Relaxed structures from a DFT study of these cases:
- tetrakis(tert-butoxo)hafnium adsorbed on a full inhibitor layer of acetic acid (bound by AcOH → C2H3O2* + ½ H2; 7.4 per nm²) on bare W(110)
- the reaction Hf(OtBu)4 → C16H35HfO4* + H* (by C-H scission; Hf(OtBu)4 = tetrakis(tert-butoxo)hafnium) at a full inhibitor layer of acetic acid (bound by AcOH → C2H3O2* + ½ H2; 7.4 per nm²) on bare W(110)
- the reaction [C2H3O2]* + Hf(OtBu)4 → OtBu* + [C2H3O2]Hf(OtBu)3* (Hf(OtBu)4 = tetrakis(tert-butoxo)hafnium) at a full inhibitor layer of acetic acid (bound by AcOH → C2H3O2* + ½ H2; 7.4 per nm²) on bare W(110)
- the reaction Hf(OtBu)4 → Hf(OtBu)3* + OtBu* (Hf(OtBu)4 = tetrakis(tert-butoxo)hafnium) at a full inhibitor layer of acetic acid (bound by AcOH → C2H3O2* + ½ H2; 7.4 per nm²) on bare W(110)
- tetrakis(tert-butoxo)hafnium adsorbed on a full inhibitor layer of acetic acid (bound by AcOH → C2H3O2* + ½ H2; 7.4 per nm²), less one molecule per cell, on bare W(110)
- the reaction Hf(OtBu)4 → C16H35HfO4* + H* (by C-H scission; Hf(OtBu)4 = tetrakis(tert-butoxo)hafnium) at a full inhibitor layer of acetic acid (bound by AcOH → C2H3O2* + ½ H2; 7.4 per nm²), less one molecule per cell, on bare W(110)
- the reaction Hf(OtBu)4 → Hf(OtBu)3* + OtBu* (Hf(OtBu)4 = tetrakis(tert-butoxo)hafnium) at a full inhibitor layer of acetic acid (bound by AcOH → C2H3O2* + ½ H2; 7.4 per nm²), less one molecule per cell, on bare W(110)
- the reaction [C2H3O2]* + Hf(OtBu)4 → OtBu* + [C2H3O2]Hf(OtBu)3* (Hf(OtBu)4 = tetrakis(tert-butoxo)hafnium) at a full inhibitor layer of acetic acid (bound by AcOH → C2H3O2* + ½ H2; 7.4 per nm²), less one molecule per cell, on bare W(110)

They can include metastable forms and reference structures, such as a clean host or a free molecule. Learned potentials proposed many of the starting structures, and made any amorphous part.

A slab (C38H69HfO26W84), relaxed in r2SCAN+rVV10 with the first 42 atoms held:
218
Lattice="12.9382 0 0 -5.9863 11.47 0 0 0 32.5" pbc="T T F"
W 3.862 0.273 6
W 11.586 0.819 6
W 6.373 1.365 6
W 1.159 1.912 6
W 8.883 2.458 6
W 3.669 3.004 6
W -1.545 3.55 6
W 6.179 4.096 6
W 0.965 4.643 6
W 8.69 5.189 6
W 3.476 5.735 6
W -1.738 6.281 6
W 5.986 6.827 6
W 0.772 7.374 6
W 8.497 7.92 6
W 3.283 8.466 6
W -1.931 9.012 6
W 5.793 9.558 6
W 0.579 10.104 6
W -4.635 10.651 6
W 3.09 11.197 6
W 0 0 8.235
W 7.724 0.546 8.235
W 2.51 1.092 8.235
W 10.235 1.639 8.235
W 5.021 2.185 8.235
W -0.193 2.731 8.235
W 7.531 3.277 8.235
W 2.317 3.823 8.235
W 10.042 4.37 8.235
W 4.828 4.916 8.235
W -0.386 5.462 8.235
W 7.338 6.008 8.235
W 2.124 6.554 8.235
W -3.09 7.101 8.235
W 4.635 7.647 8.235
W -0.579 8.193 8.235
W 7.145 8.739 8.235
W 1.931 9.285 8.235
W -3.283 9.832 8.235
W 4.441 10.378 8.235
W -0.772 10.924 8.235
W -1.553 3.553 10.45
W -1.929 9.011 10.448
W 3.856 0.275 10.464
W 11.586 0.814 10.456
W 6.37 1.364 10.48
W 1.159 1.918 10.458
W 8.881 2.455 10.458
W 3.673 3.013 10.469
W 6.171 4.092 10.477
W 0.974 4.641 10.464
W 8.68 5.192 10.457
W 3.483 5.731 10.471
W -1.729 6.286 10.455
W 5.977 6.824 10.474
W 0.777 7.371 10.477
W 8.5 7.919 10.455
W 3.282 8.463 10.469
W 5.796 9.563 10.473
W 0.579 10.105 10.46
W -4.628 10.651 10.459
W 3.089 11.194 10.455
W -0.215 2.735 12.63
W 10.038 4.368 12.637
W -0.013 0.024 12.656
W 7.727 0.52 12.681
W 2.528 1.083 12.665
W 10.194 1.659 12.663
W 5.026 2.18 12.688
W 7.515 3.268 12.667
W 2.293 3.833 12.69
W -0.399 5.475 12.654
W 7.36 5.98 12.658
W 2.142 6.544 12.684
W -3.096 7.12 12.655
W 4.668 7.655 12.677
W -0.581 8.185 12.68
W 7.155 8.762 12.653
W 1.97 9.258 12.664
W -3.292 9.828 12.678
W 4.442 10.405 12.677
W -0.755 10.89 12.65
W 4.812 4.927 12.782
O 12.72 0.013 14.724
O 2.531 0.835 14.744
O 10.148 1.947 14.74
O -0.123 2.842 14.699
O 7.34 3.116 14.736
O 1.943 3.652 14.736
O 9.981 4.166 14.71
O -0.431 5.682 14.723
O 7.645 6.061 14.706
O -3.27 6.978 14.711
O 6.973 8.69 14.718
O 2.054 9.014 14.735
O -3.276 10.082 14.734
O -0.553 10.889 14.712
O 7.502 0.245 14.765
O 5.295 2.237 14.768
O 4.836 4.993 14.753
O 2.251 6.798 14.774
O -0.622 7.902 14.758
O 4.911 7.86 14.766
O 4.656 10.68 14.751
C 10.007 3.06 15.324
C 0.903 3.239 15.323
C 8.651 6.517 15.316
C -0.588 6.778 15.337
C 2.264 7.928 15.35
C -3.334 11.192 15.337
C 0.518 11.169 15.326
C 5.653 11.209 15.326
C 6.342 2.643 15.356
C 5.936 8.32 15.351
C 4.866 5.028 16.054
H 3.613 3.318 16.309
H 2.851 4.861 16.614
O 5.721 5.614 16.706
C 11.546 0.119 16.767
H 11.617 1.203 16.813
C 6.444 2.54 16.846
C 9.85 3.102 16.812
C 0.846 3.213 16.819
C 3.769 4.295 16.76
C 8.665 6.553 16.808
C -0.731 6.707 16.822
C 2.556 7.991 16.816
C 5.94 8.479 16.837
H 0.32 9.728 16.841
C 0.574 10.786 16.771
C -3.254 11.174 16.829
H 7.285 1.893 17.093
H -0.067 2.725 17.144
H 9.039 3.784 17.06
H -1.429 5.908 17.067
H 3.253 7.199 17.085
H 8.83 7.585 17.125
H 2.976 8.963 17.062
H 5.079 9.065 17.148
H -2.507 10.444 17.137
H 2.982 0.69 17.215
H 9.64 2.114 17.211
H 1.708 2.689 17.228
H 0.864 4.231 17.208
H 9.508 5.969 17.175
H 7.732 6.169 17.207
H -1.078 7.653 17.232
H 6.858 8.971 17.152
H -4.218 10.861 17.239
H 1.562 10.958 17.187
H 4.613 11.27 17.195
H 5.528 2.134 17.268
H 6.636 3.526 17.27
H 10.767 3.489 17.267
H 0.225 6.441 17.278
H 5.862 7.498 17.298
H 6.393 11.179 17.336
H -0.174 11.338 17.342
H 1.646 7.87 17.406
H 4.006 4.227 17.82
H -2.509 8.685 18.646
H 8.878 0.198 18.658
H 1.92 5.681 18.767
H 4.176 6.687 19.11
H 6.657 1.178 19.345
H -1.879 6.346 19.371
H -3.98 8.687 19.629
C -2.907 8.893 19.639
C 9.269 0.334 19.667
H 9.813 1.281 19.701
H 2.294 4.256 19.744
C 1.918 5.281 19.782
H -2.752 9.952 19.857
H 3.981 10.992 19.879
H 0.889 5.266 20.15
H 4.684 5.297 20.069
C 4.198 6.274 20.119
C 7.089 1.387 20.324
H 7.542 2.38 20.297
H 9.552 6.258 20.298
C -2.335 6.552 20.34
O -0.816 8.365 20.647
O 1.5 10.526 20.597
C 8.12 0.318 20.671
C 2.784 6.157 20.68
H 4.8 6.932 20.749
O 2.209 7.451 20.714
C -2.191 8.035 20.676
H 6.284 1.389 21.063
H -1.83 5.945 21.095
Hf 0.953 8.801 21.273
C 8.65 0.519 22.088
H 3.277 4.618 22.132
C 2.811 5.605 22.102
H -3.791 8.061 22.144
C -2.733 8.32 22.074
H 9.133 1.492 22.195
H -2.618 9.379 22.314
H 3.391 11.211 22.33
H 1.794 5.52 22.493
H 7.829 0.457 22.805
H 3.376 6.276 22.753
H -2.181 7.736 22.815
O 0.929 8.853 23.181
C 0.908 8.852 24.594
H 1.327 6.738 24.721
H -0.399 7.135 24.666
H 3.046 8.577 24.714
H -1.133 9.549 24.677
H 2.531 10.271 24.743
H 0.077 10.843 24.676
C 0.569 7.442 25.067
C 2.289 9.266 25.093
C -0.153 9.846 25.055
H -0.199 9.89 26.145
H 0.523 7.397 26.156
H 2.327 9.259 26.184

A slab (C38H69HfO26W84), relaxed in r2SCAN+rVV10 with the first 42 atoms held:
218
Lattice="12.9382 0 0 -5.9863 11.47 0 0 0 32.5" pbc="T T F"
W 3.862 0.273 6
W 11.586 0.819 6
W 6.373 1.365 6
W 1.159 1.912 6
W 8.883 2.458 6
W 3.669 3.004 6
W -1.545 3.55 6
W 6.179 4.096 6
W 0.965 4.643 6
W 8.69 5.189 6
W 3.476 5.735 6
W -1.738 6.281 6
W 5.986 6.827 6
W 0.772 7.374 6
W 8.497 7.92 6
W 3.283 8.466 6
W -1.931 9.012 6
W 5.793 9.558 6
W 0.579 10.104 6
W -4.635 10.651 6
W 3.09 11.197 6
W 0 0 8.235
W 7.724 0.546 8.235
W 2.51 1.092 8.235
W 10.235 1.639 8.235
W 5.021 2.185 8.235
W -0.193 2.731 8.235
W 7.531 3.277 8.235
W 2.317 3.823 8.235
W 10.042 4.37 8.235
W 4.828 4.916 8.235
W -0.386 5.462 8.235
W 7.338 6.008 8.235
W 2.124 6.554 8.235
W -3.09 7.101 8.235
W 4.635 7.647 8.235
W -0.579 8.193 8.235
W 7.145 8.739 8.235
W 1.931 9.285 8.235
W -3.283 9.832 8.235
W 4.441 10.378 8.235
W -0.772 10.924 8.235
W -1.929 9.012 10.449
W 3.856 0.275 10.464
W 11.586 0.814 10.457
W 6.37 1.365 10.48
W 1.159 1.918 10.458
W 8.881 2.455 10.459
W 3.673 3.013 10.469
W -1.554 3.553 10.45
W 6.172 4.092 10.478
W 0.974 4.64 10.463
W 8.68 5.191 10.458
W 3.484 5.731 10.471
W -1.729 6.285 10.455
W 5.977 6.824 10.474
W 0.777 7.371 10.476
W 8.5 7.92 10.456
W 3.282 8.463 10.467
W 5.796 9.563 10.473
W 0.579 10.106 10.46
W -4.628 10.652 10.46
W 3.088 11.194 10.455
W -0.213 2.735 12.633
W 10.038 4.368 12.64
W -0.014 0.024 12.656
W 7.726 0.52 12.68
W 2.528 1.085 12.667
W 10.195 1.659 12.663
W 5.025 2.178 12.689
W 7.515 3.269 12.669
W 2.293 3.833 12.69
W -0.399 5.473 12.651
W 7.362 5.981 12.662
W 2.142 6.544 12.68
W -3.095 7.12 12.654
W 4.667 7.654 12.676
W -0.58 8.186 12.678
W 7.152 8.762 12.655
W 1.97 9.258 12.663
W -3.293 9.83 12.679
W 4.441 10.403 12.676
W -0.756 10.889 12.652
W 4.814 4.927 12.782
O 12.714 0.016 14.725
O 2.517 0.837 14.741
O 10.15 1.945 14.741
O -0.117 2.848 14.703
O 7.337 3.113 14.738
O 1.947 3.664 14.738
O 9.981 4.164 14.714
O -0.43 5.681 14.719
O 7.651 6.067 14.71
O -3.267 6.985 14.711
O 6.965 8.689 14.722
O 2.055 9.012 14.733
O -3.282 10.084 14.739
O -0.553 10.889 14.714
O 7.503 0.244 14.764
O 5.291 2.235 14.771
O 4.834 4.99 14.752
O 2.247 6.794 14.769
O -0.62 7.902 14.752
O 4.904 7.856 14.762
O 4.651 10.679 14.751
C 10.008 3.057 15.326
C 0.907 3.252 15.326
C 8.655 6.528 15.318
C -0.589 6.778 15.332
C 2.261 7.923 15.345
C -3.362 11.194 15.338
C 0.519 11.171 15.326
C 5.646 11.212 15.325
C 6.34 2.639 15.359
C 5.927 8.316 15.351
C 4.875 5.026 16.053
H 3.604 3.328 16.32
H 2.865 4.882 16.633
O 5.738 5.607 16.698
C 11.537 0.122 16.767
H 11.682 1.198 16.825
C 6.443 2.534 16.849
C 9.844 3.097 16.813
C 0.855 3.227 16.823
C 3.777 4.303 16.768
C 8.672 6.571 16.811
C -0.739 6.709 16.816
C 2.55 7.98 16.812
C 5.919 8.475 16.838
H 0.388 9.718 16.833
C 0.575 10.791 16.77
C -3.338 11.204 16.832
H 7.285 1.888 17.095
H 9.007 3.75 17.053
H -1.483 5.951 17.057
H 3.253 7.192 17.075
H 8.943 7.58 17.128
H 2.964 8.955 17.062
H 5.082 9.103 17.131
H 1.655 0 17.203
H 3.347 0.497 17.182
H 9.665 2.104 17.215
H 1.667 2.616 17.218
H -0.098 2.824 17.152
H 0.976 4.232 17.225
H 9.448 5.9 17.178
H 7.708 6.274 17.21
H -1.041 7.671 17.223
H 6.853 8.925 17.166
H -3.055 10.227 17.215
H 1.544 11.025 17.202
H 4.576 11.333 17.173
H 5.53 2.127 17.275
H 6.635 3.521 17.272
H 10.742 3.521 17.272
H 0.2 6.389 17.272
H 5.786 7.5 17.3
H -0.219 11.291 17.327
H 1.639 7.846 17.398
H 6.338 11.118 17.35
H 4.025 4.232 17.826
H -1.847 8.983 18.853
H 2.957 10.966 18.928
H 1.866 5.927 18.977
H 4.043 7.189 19.202
H 6.783 0.748 19.377
H -3.522 8.884 19.431
H 9.904 0.88 19.488
H -1.426 6.559 19.506
H 2.515 4.441 19.685
C -2.491 9.095 19.727
H 4.805 5.709 19.794
C 3.403 11.44 19.805
H 7.702 2.161 19.925
C 2.054 5.403 19.916
H -3.104 6.42 20.066
C 4.256 6.603 20.097
H -2.429 10.131 20.065
C 7.255 1.216 20.242
H 4.139 10.75 20.225
H 1.097 5.224 20.412
C -2.09 6.698 20.361
C 8.303 0.277 20.832
C 2.956 6.249 20.811
H 4.892 7.2 20.755
C -2.032 8.149 20.833
H 6.482 1.427 20.984
O 2.275 7.451 21.105
O -0.693 8.46 21.146
H -1.763 6.032 21.163
O 1.679 10.538 21.174
Hf 1.09 8.806 21.768
H 9.407 1.827 21.88
H 3.786 4.596 21.947
H -3.926 8.105 21.893
C 8.914 0.877 22.096
C 3.239 5.524 22.124
C -2.878 8.339 22.089
H -2.81 9.373 22.434
H 9.651 0.191 22.519
H 2.302 5.285 22.632
H 8.135 1.05 22.841
H 3.835 6.161 22.781
H -2.517 7.684 22.884
O 1.102 8.751 23.681
H -0.292 7.009 25.081
H -1.105 8.583 25.105
C 1.05 8.7 25.089
H 2.228 6.892 25.16
H 0.251 10.7 25.237
H 3.178 8.383 25.265
H 2.019 10.619 25.291
C -0.255 8.02 25.493
C 2.252 7.899 25.581
C 1.1 10.13 25.619
H -0.345 7.956 26.579
H 2.253 7.822 26.67
H 1.067 10.145 26.71

A slab (C36H66HfO24W84), relaxed in r2SCAN+rVV10 with the first 42 atoms held:
211
Lattice="12.9382 0 0 -5.9863 11.47 0 0 0 32.5" pbc="T T F"
W 3.862 0.273 6
W 11.586 0.819 6
W 6.373 1.365 6
W 1.159 1.912 6
W 8.883 2.458 6
W 3.669 3.004 6
W -1.545 3.55 6
W 6.179 4.096 6
W 0.965 4.643 6
W 8.69 5.189 6
W 3.476 5.735 6
W -1.738 6.281 6
W 5.986 6.827 6
W 0.772 7.374 6
W 8.497 7.92 6
W 3.283 8.466 6
W -1.931 9.012 6
W 5.793 9.558 6
W 0.579 10.104 6
W -4.635 10.651 6
W 3.09 11.197 6
W 0 0 8.235
W 7.724 0.546 8.235
W 2.51 1.092 8.235
W 10.235 1.639 8.235
W 5.021 2.185 8.235
W -0.193 2.731 8.235
W 7.531 3.277 8.235
W 2.317 3.823 8.235
W 10.042 4.37 8.235
W 4.828 4.916 8.235
W -0.386 5.462 8.235
W 7.338 6.008 8.235
W 2.124 6.554 8.235
W -3.09 7.101 8.235
W 4.635 7.647 8.235
W -0.579 8.193 8.235
W 7.145 8.739 8.235
W 1.931 9.285 8.235
W -3.283 9.832 8.235
W 4.441 10.378 8.235
W -0.772 10.924 8.235
W 3.859 0.273 10.468
W 11.59 0.816 10.468
W 6.377 1.364 10.485
W 1.157 1.919 10.471
W 8.887 2.455 10.467
W 3.671 3.005 10.459
W -1.553 3.548 10.466
W 6.18 4.088 10.468
W 0.968 4.639 10.468
W 8.683 5.19 10.462
W 3.478 5.734 10.468
W -1.736 6.284 10.463
W 5.973 6.812 10.451
W 0.772 7.37 10.479
W 8.494 7.923 10.458
W 3.279 8.466 10.463
W -1.929 9.014 10.452
W 5.797 9.562 10.463
W 0.578 10.109 10.465
W -4.62 10.671 10.454
W 3.093 11.194 10.457
W 7.154 8.748 12.535
W 12.928 0 12.675
W 7.735 0.536 12.689
W 2.529 1.081 12.677
W 10.217 1.643 12.676
W 5.012 2.198 12.688
W -0.179 2.724 12.673
W 7.512 3.292 12.676
W 2.317 3.837 12.689
W 10.036 4.359 12.669
W 4.812 4.934 12.679
W -0.412 5.468 12.664
W 7.347 6.012 12.658
W 2.117 6.552 12.676
W -3.108 7.115 12.655
W 4.677 7.653 12.663
W -0.591 8.191 12.68
W 1.958 9.27 12.662
W -3.293 9.831 12.684
W 4.449 10.368 12.683
W -0.758 10.901 12.663
O 10.017 4.117 14.749
O 4.885 5.222 14.747
O -0.463 5.681 14.738
O -3.289 7.004 14.735
O 1.971 9.043 14.732
O -0.555 10.953 14.729
O 7.495 0.329 14.776
O 2.488 0.822 14.756
O 10.265 1.899 14.755
O 5.235 2.377 14.77
O 0.037 2.851 14.753
O 7.3 3.221 14.752
O 2.099 3.705 14.755
O 7.539 6.293 14.763
O 2.145 6.821 14.774
O 4.799 7.455 14.77
O -0.655 7.904 14.758
O -3.322 10.067 14.762
O 4.632 10.489 14.753
O 6.734 11.239 14.772
C 10.163 3.012 15.348
C 1.075 3.265 15.35
C 8.586 6.704 15.346
C -0.636 6.78 15.341
C 0.502 11.284 15.343
C 6.253 2.845 15.356
C 4.883 6.333 15.352
C 2.107 7.95 15.351
C 5.674 10.864 15.359
C -3.422 11.18 15.355
C 6.253 2.959 16.849
C 10.214 3.037 16.842
C 1.079 3.262 16.845
C 4.999 6.29 16.844
C -0.83 6.725 16.823
C 8.546 6.896 16.833
C 2.238 8.027 16.84
C 0.521 11.04 16.82
C 5.672 10.801 16.855
C -3.416 11.175 16.851
H -1.642 6.029 17.041
H 0.03 10.087 17.021
H 6.553 3.968 17.129
H 5.99 5.919 17.102
H 7.646 7.45 17.104
H 3.048 8.716 17.087
H 2.125 0.618 17.242
H 10.444 2.05 17.238
H 0.462 2.449 17.226
H 2.1 3.185 17.216
H 9.247 3.368 17.226
H 10.971 3.753 17.166
H 0.652 4.205 17.197
H 4.269 5.584 17.245
H -3.512 7.438 17.167
H -1.07 7.709 17.215
H 6.029 9.815 17.17
H -3.939 10.296 17.226
H 4.656 10.928 17.228
H 1.539 11.032 17.201
H -2.378 11.119 17.188
H 12.324 0.084 17.273
H 5.937 0.347 17.332
H 6.996 2.274 17.265
H 5.268 2.737 17.257
H 8.504 5.924 17.333
H 0.073 6.35 17.309
H 2.435 7.049 17.268
H 4.858 7.274 17.283
H 1.324 8.431 17.276
H 8.878 0.738 18.598
H -1.771 9.217 18.591
H 2.201 5.547 18.749
H 4.824 0.029 19.435
H 5.102 11.435 19.537
C 8.595 1.143 19.571
H 8.849 2.206 19.588
H 4.464 6.213 19.639
C -2.156 8.933 19.572
H -3.234 9.111 19.581
H 7.513 1.037 19.685
C 1.879 5.25 19.748
H -1.973 7.867 19.722
H 2.029 4.172 19.847
H 0.812 5.465 19.843
H 3.316 0.052 20.366
C -1.616 11.239 20.394
C 10.824 0.437 20.484
H 11.183 1.469 20.472
C 4.164 5.825 20.613
O -0.076 9.43 20.622
O 2.917 10.501 20.636
C 9.312 0.387 20.685
H 4.435 4.768 20.666
O 2.375 7.396 20.665
C -1.455 9.743 20.657
C 2.663 6.017 20.807
H 4.864 0.347 21.179
Hf 1.717 9.113 21.255
H 5.344 11.37 21.288
H 4.715 6.367 21.384
C 8.935 0.966 22.046
C -2.003 9.381 22.034
H 9.24 2.012 22.13
H -3.065 9.622 22.108
H 7.853 0.911 22.193
C 2.242 5.569 22.204
H -1.875 8.312 22.221
H 1.171 5.734 22.344
H 2.452 4.507 22.355
H 9.42 0.397 22.842
H -1.464 9.933 22.807
H 2.781 6.143 22.96
O 1.653 9.163 23.163
C 1.634 9.186 24.576
H 0.08 10.685 24.634
H 1.117 7.093 24.721
H 3.457 8.037 24.722
H -0.276 8.186 24.66
H 3.704 9.79 24.702
H 1.723 11.344 24.662
C 1.087 10.537 25.028
C 0.731 8.056 25.06
C 3.062 8.99 25.076
H 1.045 10.595 26.117
H 0.672 8.044 26.15
H 3.097 8.998 26.167

A slab (C36H66HfO24W84), relaxed in r2SCAN+rVV10 with the first 42 atoms held:
211
Lattice="12.9382 0 0 -5.9863 11.47 0 0 0 32.5" pbc="T T F"
W 3.862 0.273 6
W 11.586 0.819 6
W 6.373 1.365 6
W 1.159 1.912 6
W 8.883 2.458 6
W 3.669 3.004 6
W -1.545 3.55 6
W 6.179 4.096 6
W 0.965 4.643 6
W 8.69 5.189 6
W 3.476 5.735 6
W -1.738 6.281 6
W 5.986 6.827 6
W 0.772 7.374 6
W 8.497 7.92 6
W 3.283 8.466 6
W -1.931 9.012 6
W 5.793 9.558 6
W 0.579 10.104 6
W -4.635 10.651 6
W 3.09 11.197 6
W 0 0 8.235
W 7.724 0.546 8.235
W 2.51 1.092 8.235
W 10.235 1.639 8.235
W 5.021 2.185 8.235
W -0.193 2.731 8.235
W 7.531 3.277 8.235
W 2.317 3.823 8.235
W 10.042 4.37 8.235
W 4.828 4.916 8.235
W -0.386 5.462 8.235
W 7.338 6.008 8.235
W 2.124 6.554 8.235
W -3.09 7.101 8.235
W 4.635 7.647 8.235
W -0.579 8.193 8.235
W 7.145 8.739 8.235
W 1.931 9.285 8.235
W -3.283 9.832 8.235
W 4.441 10.378 8.235
W -0.772 10.924 8.235
W 3.858 0.273 10.468
W 11.591 0.816 10.469
W 6.375 1.365 10.484
W 1.156 1.919 10.47
W 8.887 2.456 10.467
W 3.671 3.006 10.459
W -1.553 3.548 10.467
W 6.18 4.088 10.468
W 0.967 4.64 10.467
W 8.683 5.189 10.464
W 3.477 5.736 10.469
W -1.736 6.283 10.464
W 5.973 6.812 10.451
W 0.772 7.37 10.481
W 8.495 7.922 10.458
W 3.278 8.465 10.463
W -1.928 9.014 10.454
W 5.798 9.561 10.463
W 0.578 10.109 10.465
W -4.62 10.67 10.453
W 3.093 11.194 10.458
W 7.155 8.748 12.535
W 7.734 0.535 12.685
W 2.528 1.08 12.675
W 10.218 1.645 12.676
W 5.012 2.2 12.687
W -0.181 2.723 12.674
W 7.511 3.293 12.674
W 2.316 3.839 12.686
W 10.037 4.358 12.673
W 4.811 4.937 12.681
W -0.413 5.466 12.666
W 7.346 6.012 12.659
W 2.117 6.553 12.678
W -3.107 7.113 12.658
W 4.677 7.653 12.664
W -0.591 8.19 12.684
W 1.956 9.27 12.663
W -3.294 9.829 12.684
W 4.45 10.367 12.682
W -0.758 10.9 12.659
W 6.945 11.469 12.676
O 7.298 3.227 14.747
O 2.104 3.697 14.749
O -0.46 5.676 14.737
O -3.289 7 14.738
O 1.97 9.047 14.732
O -0.561 10.966 14.723
O 7.49 0.342 14.771
O 2.515 0.825 14.752
O 10.244 1.893 14.751
O 5.231 2.387 14.772
O 0.042 2.841 14.753
O 9.998 4.11 14.761
O 4.886 5.229 14.753
O 7.539 6.29 14.762
O 2.146 6.825 14.779
O 4.8 7.461 14.767
O -0.654 7.898 14.768
O -3.298 10.069 14.76
O 4.632 10.498 14.752
O 6.731 11.256 14.773
C 1.087 3.244 15.345
C 8.584 6.701 15.347
C -0.625 6.772 15.347
C 0.485 11.322 15.34
C 6.247 2.866 15.355
C 10.108 2.998 15.353
C 4.888 6.341 15.355
C 2.11 7.955 15.351
C 5.667 10.89 15.359
C -3.362 11.185 15.352
C 6.243 3.013 16.845
C 10.101 2.97 16.849
C 1.111 3.184 16.838
C 5.021 6.314 16.846
C -0.788 6.699 16.833
C 8.536 6.903 16.831
C 2.26 8.045 16.839
C 0.468 11.146 16.825
C -3.315 11.181 16.847
C 5.65 10.871 16.855
H 6.631 3.997 17.103
H 6.007 5.928 17.097
H -1.583 5.987 17.063
H 7.697 7.558 17.077
H 3.086 8.726 17.054
H 0.143 10.13 17.051
H 2.928 0.699 17.226
H 9.554 2.094 17.199
H 0.75 2.211 17.174
H 5.24 2.885 17.247
H 11.134 2.887 17.202
H 2.119 3.361 17.206
H 0.441 3.949 17.237
H -3.478 7.351 17.184
H 6.138 9.956 17.207
H -2.589 10.442 17.182
H -4.296 10.891 17.236
H 4.624 10.878 17.216
H 12.186 0.254 17.253
H 5.719 0.353 17.262
H 6.917 2.277 17.287
H 9.662 3.881 17.252
H 4.282 5.634 17.273
H 8.369 5.949 17.338
H 0.131 6.325 17.288
H 2.45 7.072 17.28
H 4.91 7.309 17.268
H -1.026 7.675 17.251
H 1.362 8.475 17.283
H 1.449 11.336 17.254
H 2.155 5.386 18.787
H -2.278 8.781 18.784
H 2.814 10.684 18.832
H 4.295 8.697 19.218
H -0.255 4.828 19.347
H -1.29 11.055 19.302
H 9.984 0.334 19.534
H 2.792 3.936 19.58
H -3.791 9.183 19.61
C 2.484 4.972 19.741
C -2.785 8.782 19.75
C 3.161 11.138 19.761
H 5.554 9.747 19.895
H 0.309 3.296 20.04
H 3.187 0.056 20.103
H 3.348 5.545 20.087
H -2.862 7.749 20.097
C 4.663 9.162 20.134
H 8.331 0.26 20.18
C 0.104 4.347 20.258
C -1.828 11.049 20.252
C -1.988 9.615 20.749
C 3.574 10.045 20.741
C 1.355 5.06 20.764
H 4.94 8.372 20.835
O 1.036 6.421 20.948
O -0.701 9.046 20.864
H 4.73 0.165 20.975
H -0.688 4.401 21.009
O 2.447 9.237 20.996
Hf 0.905 8.241 21.554
H 4.923 11.278 21.914
H 2.039 3.419 22.014
C 1.8 4.481 22.105
C -2.654 9.592 22.122
H -3.652 10.034 22.081
C 4.042 10.65 22.061
H 2.687 5.006 22.465
H -2.743 8.564 22.479
H 3.248 11.262 22.494
H 1.005 4.598 22.844
H 4.293 9.857 22.768
H -2.053 10.156 22.839
O 0.828 8.253 23.464
H 2.005 10.201 24.788
H 0.248 10.421 24.841
H 2.991 7.892 24.928
C 0.885 8.358 24.87
H -1.266 8.414 25.045
H 1.93 6.48 25.067
H -0.57 6.788 25.15
C 1.079 9.829 25.229
C 2.061 7.522 25.364
C -0.43 7.832 25.438
H 1.128 9.966 26.311
H 2.145 7.567 26.452
H -0.44 7.897 26.527
